Relaxed structures from a DFT study of these cases:
- the reaction C4H10O3P* + H2O → BuPO3H2 + OH* at a full inhibitor layer of butylphosphonic acid (bound by BuPO3H2 + OH* → PC4H10O3* + H2O; 0.7 per nm²) on methylated amorphous SiO2 (a model of SiOCH), with 2.8 Si-CH3 and 1.4 OH per nm²
- H2O adsorbed on a full inhibitor layer of butylphosphonic acid (bound by BuPO3H2 + OH* → PC4H10O3* + H2O; 0.7 per nm²) on methylated amorphous SiO2 (a model of SiOCH), with 2.8 Si-CH3 and 1.4 OH per nm²

They can include metastable forms and reference structures, such as a clean host or a free molecule. Learned potentials proposed many of the starting structures, and made any amorphous part.

A slab (C8H31O59PSi29), relaxed in r2SCAN+rVV10 with the first 34 atoms held:
128
Lattice="12.0481 0 0 -0.1842 12.0409 0 0 0 27.5" pbc="T T F"
H 6.495 8.504 6
H 1.397 2.37 6.221
H 5.891 4.253 6.189
H 11.44 11.547 6.235
O 0.269 11.591 6.618
O 0.771 2.226 6.933
O 8.161 3.645 7.092
H 10.633 4.226 7.212
Si 6.606 3.958 7.436
Si 6.571 8.685 7.449
Si 0.771 0.764 7.654
O 7.192 10.182 7.743
H 2.94 4.14 7.884
Si 9.444 3.98 8.027
O 5.941 2.668 8.148
O 7.549 7.546 8.092
O 5.076 8.57 8.086
O 2.237 0.405 8.21
O 6.488 5.182 8.481
O 9.145 0.083 8.704
O 11.695 0.874 8.784
O 9.067 5.368 8.81
O 3.884 10.753 8.875
O 9.703 2.679 8.951
Si 7.654 6.183 8.968
Si 7.948 10.878 9
Si 3.326 0.06 9.347
Si 10.2 1.178 9.301
Si 4.285 9.267 9.312
O 8.806 9.659 9.647
O 2.968 8.441 9.835
O 6.863 11.426 10.101
O 5.329 9.28 10.562
O 2.308 11.819 10.685
Si 3.009 4.294 9.331
O 3.002 5.889 9.465
O 4.474 1.163 9.661
Si 5.362 2.516 9.665
O 4.381 3.747 9.989
O 1.801 3.586 10.153
O 7.311 6.457 10.518
Si 2.846 7.021 10.576
O 6.539 2.632 10.795
O 10.323 1.094 10.906
Si 9.194 9.486 11.219
O 1.404 6.792 11.286
O 10.66 10.042 11.518
O 11.732 3.255 11.558
O 4.136 7.027 11.574
Si 1.307 3.306 11.674
O 9.022 7.969 11.718
Si 7.087 11.476 11.714
Si 10.464 2.338 11.931
O 9.037 3.162 11.878
Si 4.978 8.388 11.915
Si 7.572 2.419 12.025
Si 7.685 7.084 11.952
Si 2.002 0.285 12.133
O 7.935 0.855 12.052
O 8.156 10.349 12.102
O 1.972 1.92 12.222
O 0.308 11.828 12.308
O 6.417 7.952 12.515
O 1.696 4.573 12.638
Si 1.157 6.115 12.747
Si 11.431 10.625 12.813
O 5.858 11.302 12.751
O 4.013 9.226 12.895
O 8.022 5.959 13.035
O 2.767 11.58 13.211
O 0.252 9.369 13.335
O 10.737 1.831 13.433
O 11.698 6.112 13.356
O 7.028 2.764 13.515
H 9.224 3.889 13.74
O 1.926 7.171 13.729
O 10.409 11.271 13.926
Si 3.352 10.262 13.954
Si 1.132 8.466 14.357
Si 5.938 11.277 14.412
Si 10.253 0.726 14.501
O 9.129 4.248 14.633
Si 8.501 5.759 14.581
H 7.026 9.155 14.737
H 8.254 10.411 14.732
O 8.697 1.007 14.797
O 6.148 0.767 14.95
Si 7.324 1.898 14.896
Si 11.316 6.443 14.946
O 2.279 9.47 14.884
O 9.724 6.773 14.975
O 4.508 10.742 14.958
C 7.249 10.171 15.067
O 1.232 0.317 15.178
H 2.101 0.825 15.239
H 6.214 5.495 15.408
O 0.072 7.82 15.398
H 4.203 1.303 15.702
O 3.34 1.741 15.687
C 7.093 6.062 15.718
H 6.833 7.123 15.689
H 11.424 4.122 15.763
O 11.004 0.95 15.928
H 0.901 4.984 16.014
C 11.86 5.079 16.048
H 7.222 10.19 16.16
H 11.645 10.298 16.225
P 0.383 0.506 16.495
C 7.194 2.793 16.489
H 6.288 3.398 16.533
H 3.035 1.84 16.601
H 8.056 3.418 16.7
H 7.329 5.809 16.752
H 11.586 5.284 17.086
C -0.108 10.886 17.099
H 7.118 2.03 17.268
O 0.963 1.469 17.445
H 0.85 10.484 17.441
H 9.961 11.292 17.861
C 10.871 10.776 18.189
H 10.601 9.719 18.291
H 11.785 0.323 19.447
C 11.305 11.317 19.546
H 0.152 10.776 19.872
H 9.322 11.75 20.306
C 10.206 11.174 20.589
H 9.899 10.13 20.697
H 10.534 11.529 21.567

A slab (C8H31O59PSi29), relaxed in r2SCAN+rVV10 with the first 34 atoms held:
128
Lattice="12.0481 0 0 -0.1842 12.0409 0 0 0 27.5" pbc="T T F"
H 6.495 8.504 6
H 1.397 2.37 6.221
H 5.891 4.253 6.189
H 11.44 11.547 6.235
O 0.269 11.591 6.618
O 0.771 2.226 6.933
O 8.161 3.645 7.092
H 10.633 4.226 7.212
Si 6.606 3.958 7.436
Si 6.571 8.685 7.449
Si 0.771 0.764 7.654
O 7.192 10.182 7.743
H 2.94 4.14 7.884
Si 9.444 3.98 8.027
O 5.941 2.668 8.148
O 7.549 7.546 8.092
O 5.076 8.57 8.086
O 2.237 0.405 8.21
O 6.488 5.182 8.481
O 9.145 0.083 8.704
O 11.695 0.874 8.784
O 9.067 5.368 8.81
O 3.884 10.753 8.875
O 9.703 2.679 8.951
Si 7.654 6.183 8.968
Si 7.948 10.878 9
Si 3.326 0.06 9.347
Si 10.2 1.178 9.301
Si 4.285 9.267 9.312
O 8.806 9.659 9.647
O 2.968 8.441 9.835
O 6.863 11.426 10.101
O 5.329 9.28 10.562
O 2.308 11.819 10.685
Si 3.006 4.295 9.333
O 2.997 5.89 9.47
O 4.476 1.163 9.66
Si 5.361 2.517 9.666
O 4.378 3.747 9.988
O 1.797 3.593 10.157
O 7.316 6.459 10.519
Si 2.849 7.023 10.581
O 6.541 2.64 10.795
O 10.319 1.086 10.907
Si 9.208 9.489 11.214
O 1.409 6.799 11.299
O 10.683 10.035 11.494
O 11.733 3.244 11.566
O 4.143 7.027 11.573
Si 1.308 3.303 11.678
O 9.027 7.975 11.719
Si 7.091 11.47 11.713
Si 10.467 2.326 11.936
O 9.044 3.154 11.882
Si 4.978 8.393 11.918
Si 7.572 2.424 12.025
Si 7.688 7.091 11.951
Si 2.017 0.288 12.14
O 7.919 0.857 12.06
O 8.183 10.363 12.098
O 1.981 1.922 12.218
O 0.318 11.836 12.315
O 6.422 7.961 12.514
O 1.679 4.572 12.646
O 5.865 11.264 12.745
Si 1.155 6.114 12.754
Si 11.453 10.615 12.791
O 4.006 9.22 12.899
O 8.028 5.968 13.037
O 2.795 11.58 13.197
O 0.288 9.359 13.291
O 10.744 1.806 13.437
O 11.694 6.14 13.364
O 7.045 2.784 13.519
H 9.222 3.894 13.745
O 1.93 7.151 13.753
O 10.403 11.235 13.898
Si 3.359 10.269 13.961
Si 1.152 8.472 14.337
Si 5.949 11.259 14.407
Si 10.242 0.685 14.477
O 9.17 4.273 14.633
Si 8.507 5.771 14.582
H 8.265 10.388 14.714
O 8.701 1.002 14.79
H 7.029 9.142 14.761
O 6.16 0.759 14.905
Si 7.325 1.892 14.886
Si 11.31 6.494 14.946
O 2.289 9.465 14.887
O 9.716 6.803 14.984
O 4.524 10.725 14.962
C 7.264 10.163 15.069
O 1.254 0.088 15.239
H 2.745 1.341 15.226
H 4.258 1.522 15.233
O 3.439 1.984 15.444
H 6.241 5.425 15.437
O 0.058 7.886 15.388
C 7.092 6.046 15.719
H 6.779 7.09 15.654
H 11.416 4.194 15.789
O 10.989 0.856 15.928
H 0.911 5.045 16.006
C 11.872 5.145 16.064
H 7.252 10.203 16.161
P 0.339 0.256 16.386
C 7.179 2.772 16.486
H 6.216 3.28 16.559
H -0.12 10.149 16.608
H 7.981 3.479 16.673
H 7.345 5.842 16.76
H 11.614 5.369 17.102
O 11.85 10.947 17.149
H 1.07 2.309 17.169
H 7.201 2.004 17.263
H 2.872 0.45 17.481
C 0.918 1.344 17.666
H 3.152 2.779 18.244
C 2.236 0.853 18.275
H 0.137 1.48 18.419
H 4.958 1.115 18.683
H 2.035 0.035 18.973
C 2.998 1.974 18.969
C 4.344 1.503 19.5
H 2.393 2.387 19.784
H 4.894 2.316 19.977
H 4.225 0.703 20.234

A slab (C8H29O58PSi29), relaxed in r2SCAN+rVV10 with the first 34 atoms held:
125
Lattice="12.0481 0 0 -0.1842 12.0409 0 0 0 27.5" pbc="T T F"
H 6.495 8.504 6
H 1.397 2.37 6.221
H 5.891 4.253 6.189
H 11.44 11.547 6.235
O 0.269 11.591 6.618
O 0.771 2.226 6.933
O 8.161 3.645 7.092
H 10.633 4.226 7.212
Si 6.606 3.958 7.436
Si 6.571 8.685 7.449
Si 0.771 0.764 7.654
O 7.192 10.182 7.743
H 2.94 4.14 7.884
Si 9.444 3.98 8.027
O 5.941 2.668 8.148
O 7.549 7.546 8.092
O 5.076 8.57 8.086
O 2.237 0.405 8.21
O 6.488 5.182 8.481
O 9.145 0.083 8.704
O 11.695 0.874 8.784
O 9.067 5.368 8.81
O 3.884 10.753 8.875
O 9.703 2.679 8.951
Si 7.654 6.183 8.968
Si 7.948 10.878 9
Si 3.326 0.06 9.347
Si 10.2 1.178 9.301
Si 4.285 9.267 9.312
O 8.806 9.659 9.647
O 2.968 8.441 9.835
O 6.863 11.426 10.101
O 5.329 9.28 10.562
O 2.308 11.819 10.685
Si 3.011 4.298 9.334
O 3.004 5.892 9.481
O 4.475 1.163 9.663
Si 5.368 2.515 9.67
O 4.381 3.743 9.99
O 1.797 3.603 10.16
O 7.306 6.465 10.517
Si 2.851 7.028 10.589
O 6.545 2.635 10.804
O 10.33 1.085 10.906
Si 9.216 9.474 11.202
O 1.413 6.804 11.311
O 10.714 9.994 11.414
O 11.732 3.248 11.574
O 4.138 7.038 11.589
Si 1.304 3.315 11.679
O 9.023 7.965 11.72
Si 7.105 11.46 11.714
O 9.055 3.143 11.899
Si 4.967 8.411 11.923
Si 10.478 2.312 11.952
Si 7.582 2.411 12.035
Si 7.672 7.097 11.951
Si 2.019 0.298 12.136
O 7.936 0.847 12.052
O 8.206 10.358 12.088
O 1.981 1.932 12.218
O 0.325 11.833 12.319
O 6.411 7.976 12.516
O 1.68 4.578 12.655
Si 11.453 10.585 12.719
Si 1.156 6.124 12.768
O 5.886 11.252 12.753
O 3.972 9.258 12.866
O 7.994 5.971 13.039
O 0.304 9.349 13.24
O 2.752 11.626 13.26
O 10.781 1.778 13.443
O 11.693 6.152 13.368
O 7.065 2.755 13.533
H 9.213 3.912 13.744
O 1.926 7.157 13.777
O 10.362 11.191 13.771
Si 3.361 10.293 13.966
Si 1.151 8.495 14.328
Si 10.283 0.612 14.447
Si 5.976 11.235 14.422
O 9.182 4.306 14.626
Si 8.496 5.791 14.579
H 7.055 9.104 14.703
O 8.755 0.98 14.789
H 8.29 10.351 14.778
O 6.218 0.721 14.937
Si 7.369 1.855 14.896
Si 11.287 6.525 14.938
O 2.268 9.505 14.875
O 9.697 6.842 14.955
O 4.544 10.7 14.955
C 7.272 10.109 15.069
H 6.219 5.504 15.436
O 0.028 7.933 15.367
C 7.1 6.069 15.739
H 6.838 7.129 15.733
O 11.138 0.65 15.827
H 11.471 4.232 15.791
H 0.884 5.177 16.131
C 11.841 5.21 16.095
H 11.299 9.565 16.243
H 7.214 10.095 16.16
C 7.272 2.779 16.476
H 6.403 3.436 16.496
O 10.708 10.275 16.543
H 8.166 3.363 16.679
H 7.354 5.799 16.765
P 11.4 11.649 16.963
H 11.486 5.414 17.108
O 0.802 11.602 17.143
H 8.726 0.169 17.272
H 7.14 2.044 17.273
H 8.808 10.732 18.165
C 8.918 11.818 18.223
H 6.359 0.169 18.271
C 10.588 0.113 18.369
H 10.743 1.189 18.497
H 10.829 11.663 19.248
C 6.607 11.896 19.224
H 6.538 10.806 19.264
C 8.239 0.31 19.359
H 8.292 1.404 19.377
H 6.163 0.257 20.02
H 8.463 12.01 20.316

A slab (C4H20O56Si29), relaxed in r2SCAN+rVV10 with the first 34 atoms held:
109
Lattice="12.0481 0 0 -0.1842 12.0409 0 0 0 27.5" pbc="T T F"
H 6.495 8.504 6
H 1.397 2.37 6.221
H 5.891 4.253 6.189
H 11.44 11.547 6.235
O 0.269 11.591 6.618
O 0.771 2.226 6.933
O 8.161 3.645 7.092
H 10.633 4.226 7.212
Si 6.606 3.958 7.436
Si 6.571 8.685 7.449
Si 0.771 0.764 7.654
O 7.192 10.182 7.743
H 2.94 4.14 7.884
Si 9.444 3.98 8.027
O 5.941 2.668 8.148
O 7.549 7.546 8.092
O 5.076 8.57 8.086
O 2.237 0.405 8.21
O 6.488 5.182 8.481
O 9.145 0.083 8.704
O 11.695 0.874 8.784
O 9.067 5.368 8.81
O 3.884 10.753 8.875
O 9.703 2.679 8.951
Si 7.654 6.183 8.968
Si 7.948 10.878 9
Si 3.326 0.06 9.347
Si 10.2 1.178 9.301
Si 4.285 9.267 9.312
O 8.806 9.659 9.647
O 2.968 8.441 9.835
O 6.863 11.426 10.101
O 5.329 9.28 10.562
O 2.308 11.819 10.685
Si 3.013 4.297 9.331
O 3.009 5.892 9.47
O 4.473 1.164 9.663
Si 5.367 2.515 9.669
O 4.382 3.745 9.99
O 1.8 3.596 10.151
O 7.306 6.465 10.516
Si 2.849 7.024 10.581
O 6.538 2.63 10.807
O 10.324 1.084 10.903
Si 9.202 9.483 11.213
O 1.408 6.794 11.293
O 11.729 3.253 11.55
O 10.681 10.031 11.477
O 4.136 7.032 11.582
Si 1.3 3.314 11.668
O 9.019 7.97 11.72
Si 7.091 11.468 11.715
Si 10.468 2.326 11.933
O 9.043 3.152 11.876
Si 4.969 8.401 11.918
Si 7.577 2.415 12.037
Si 7.674 7.093 11.952
Si 2.009 0.295 12.132
O 7.929 0.849 12.062
O 8.18 10.357 12.097
O 1.971 1.928 12.216
O 0.318 11.833 12.336
O 6.409 7.968 12.517
O 1.689 4.574 12.643
O 5.862 11.263 12.743
Si 1.16 6.12 12.756
Si 11.44 10.601 12.781
O 3.973 9.248 12.866
O 8.002 5.964 13.034
O 0.282 9.351 13.278
O 2.736 11.618 13.264
O 10.763 1.801 13.419
O 11.701 6.124 13.36
O 7.065 2.765 13.535
H 9.212 3.892 13.738
O 1.935 7.169 13.744
O 10.422 11.231 13.897
Si 3.355 10.279 13.957
Si 1.136 8.475 14.345
Si 5.963 11.25 14.41
Si 10.306 0.69 14.505
O 9.168 4.278 14.622
Si 8.501 5.771 14.575
H 7.056 9.12 14.719
H 8.276 10.385 14.718
O 8.764 1.015 14.825
O 6.215 0.734 14.922
Si 7.368 1.871 14.906
Si 11.301 6.48 14.94
O 2.26 9.503 14.881
O 4.531 10.711 14.949
O 9.71 6.808 14.955
C 7.272 10.136 15.052
H 6.231 5.459 15.434
O 0.059 7.857 15.38
C 7.099 6.052 15.727
H 6.812 7.105 15.693
H 11.427 4.168 15.779
O 11.119 0.876 15.892
H 11.932 0.387 16.022
H 0.88 5.069 16.072
C 11.837 5.134 16.071
H 7.248 10.151 16.145
C 7.233 2.772 16.495
H 6.315 3.359 16.547
H 8.084 3.417 16.692
H 7.356 5.812 16.759
H 11.522 5.348 17.095
H 7.182 2.013 17.279

A slab (C4H20O56Si29), relaxed in r2SCAN+rVV10 with the first 34 atoms held:
109
Lattice="12.0481 0 0 -0.1842 12.0409 0 0 0 27.5" pbc="T T F"
H 6.495 8.504 6
H 1.397 2.37 6.221
H 5.891 4.253 6.189
H 11.44 11.547 6.236
O 0.269 11.59 6.618
O 0.771 2.226 6.933
O 8.161 3.645 7.092
H 10.634 4.226 7.212
Si 6.606 3.958 7.436
Si 6.571 8.685 7.449
Si 0.771 0.764 7.654
O 7.192 10.182 7.744
H 2.94 4.14 7.884
Si 9.444 3.98 8.027
O 5.941 2.668 8.148
O 7.549 7.546 8.092
O 5.076 8.57 8.086
O 2.237 0.405 8.21
O 6.488 5.182 8.481
O 9.145 0.083 8.704
O 11.695 0.874 8.784
O 9.067 5.368 8.81
O 3.884 10.753 8.875
O 9.703 2.679 8.951
Si 7.654 6.183 8.968
Si 7.948 10.878 9.001
Si 3.326 0.06 9.347
Si 10.2 1.178 9.301
Si 4.285 9.267 9.312
O 8.806 9.659 9.647
O 2.968 8.441 9.835
O 6.863 11.426 10.101
O 5.329 9.28 10.562
O 2.308 11.819 10.685
Si 3.015 4.298 9.331
O 3.013 5.893 9.468
O 4.473 1.163 9.662
Si 5.366 2.514 9.669
O 4.383 3.744 9.99
O 1.802 3.599 10.151
O 7.307 6.462 10.516
Si 2.85 7.023 10.58
O 6.536 2.624 10.809
O 10.323 1.087 10.904
Si 9.204 9.48 11.212
O 1.408 6.794 11.289
O 11.727 3.259 11.543
O 10.683 10.024 11.477
O 4.136 7.032 11.583
Si 1.299 3.315 11.667
O 9.019 7.967 11.719
Si 7.093 11.465 11.714
Si 10.465 2.334 11.927
O 9.038 3.156 11.868
Si 4.968 8.402 11.919
Si 7.577 2.412 12.036
Si 7.674 7.091 11.952
Si 2.006 0.292 12.134
O 7.932 0.846 12.069
O 8.179 10.352 12.095
O 1.966 1.928 12.213
O 0.315 11.83 12.334
O 6.409 7.964 12.517
O 1.684 4.574 12.644
O 5.863 11.26 12.741
Si 1.157 6.123 12.751
Si 11.435 10.602 12.784
O 3.976 9.248 12.868
O 8.003 5.962 13.035
O 0.271 9.352 13.292
O 2.739 11.615 13.259
O 10.754 1.818 13.417
O 11.694 6.129 13.351
O 7.071 2.762 13.538
H 9.203 3.883 13.749
O 1.928 7.17 13.742
O 10.394 11.236 13.873
Si 3.353 10.279 13.959
Si 1.135 8.478 14.352
Si 5.965 11.242 14.407
Si 10.317 0.687 14.492
O 9.163 4.276 14.632
Si 8.498 5.772 14.576
H 7.064 9.113 14.705
H 8.279 10.382 14.718
O 6.228 0.724 14.922
O 8.782 1.034 14.855
Si 7.372 1.869 14.907
Si 11.3 6.482 14.93
O 2.265 9.497 14.882
O 4.533 10.712 14.948
O 9.709 6.803 14.959
C 7.275 10.128 15.046
H 6.224 5.474 15.431
O 0.06 7.848 15.385
H 11.441 4.161 15.694
C 7.096 6.057 15.727
H 6.819 7.113 15.698
O 11.257 0.751 15.808
C 11.836 5.115 16.042
H 0.879 5.061 16.063
H 7.247 10.136 16.139
H 11.185 1.521 16.375
C 7.206 2.776 16.492
H 6.284 3.356 16.524
H 8.045 3.433 16.701
H 7.349 5.811 16.759
H 11.493 5.288 17.064
H 7.143 2.022 17.28
